Relaxed structures from a DFT study of perovskite CaHfO3; (001) film at +2% biaxial strain

They can include metastable forms, forms that only their symmetry keeps from distorting, and reference structures, such as a clean host or a free molecule. Many lattices were held, and may come from another functional. Learned potentials proposed many of the starting structures, and made any amorphous part.

A crystal, started in the perovskite structure (CaHfO3), loosely relaxed in PBEsol while clamped as a (001) film:
{"group": "Pnma", "cell": {"a": 5.733, "b": 7.859, "c": 5.733}, "sites": [["Ca", "4c", 0.0442, 0.75, 0.0111], ["Hf", "4b", 0, 0, 0.5], ["O", "4c", 0.0389, 0.25, 0.393], ["O", "8d", 0.2049, 0.0553, 0.7949]]}

A crystal, started in the perovskite structure (CaHfO3), relaxed in PBEsol while clamped as a (001) film:
{"group": "P2_1/m", "cell": {"a": 5.553, "b": 8.108, "c": 5.741, "beta": 91.74}, "sites": [["Ca", "2e", 0.0171, 0.25, 0.0495], ["Ca", "2e", 0.4896, 0.25, 0.5492], ["Hf", "2b", 0.5, 0, 0], ["Hf", "2c", 0, 0, 0.5], ["O", "2e", 0.1008, 0.75, 0.5417], ["O", "2e", 0.3981, 0.75, 0.034], ["O", "4f", 0.198, 0.0582, 0.7991], ["O", "4f", 0.3009, 0.0522, 0.2985]]}

A crystal, started in the perovskite structure (CaHfO3), relaxed in r2SCAN+rVV10 while clamped as a (001) film:
{"group": "P2_1/m", "cell": {"a": 5.558, "b": 8.112, "c": 5.743, "beta": 91.73}, "sites": [["Ca", "2e", 0.0165, 0.25, 0.0493], ["Ca", "2e", 0.4901, 0.25, 0.5491], ["Hf", "2b", 0.5, 0, 0], ["Hf", "2c", 0, 0, 0.5], ["O", "2e", 0.0994, 0.75, 0.5407], ["O", "2e", 0.3996, 0.75, 0.033], ["O", "4f", 0.1977, 0.057, 0.7993], ["O", "4f", 0.3012, 0.0512, 0.2987]]}

A crystal, started in the perovskite structure (CaHfO3), relaxed in LDA while clamped as a (001) film:
{"group": "P2_1/m", "cell": {"a": 5.493, "b": 8.032, "c": 5.696, "beta": 91.75}, "sites": [["Ca", "2e", 0.0185, 0.25, 0.0521], ["Ca", "2e", 0.4886, 0.25, 0.5517], ["Hf", "2b", 0.5, 0, 0], ["Hf", "2c", 0, 0, 0.5], ["O", "2e", 0.1038, 0.75, 0.5436], ["O", "2e", 0.3951, 0.75, 0.0355], ["O", "4f", 0.1969, 0.0603, 0.7998], ["O", "4f", 0.302, 0.0539, 0.2993]]}
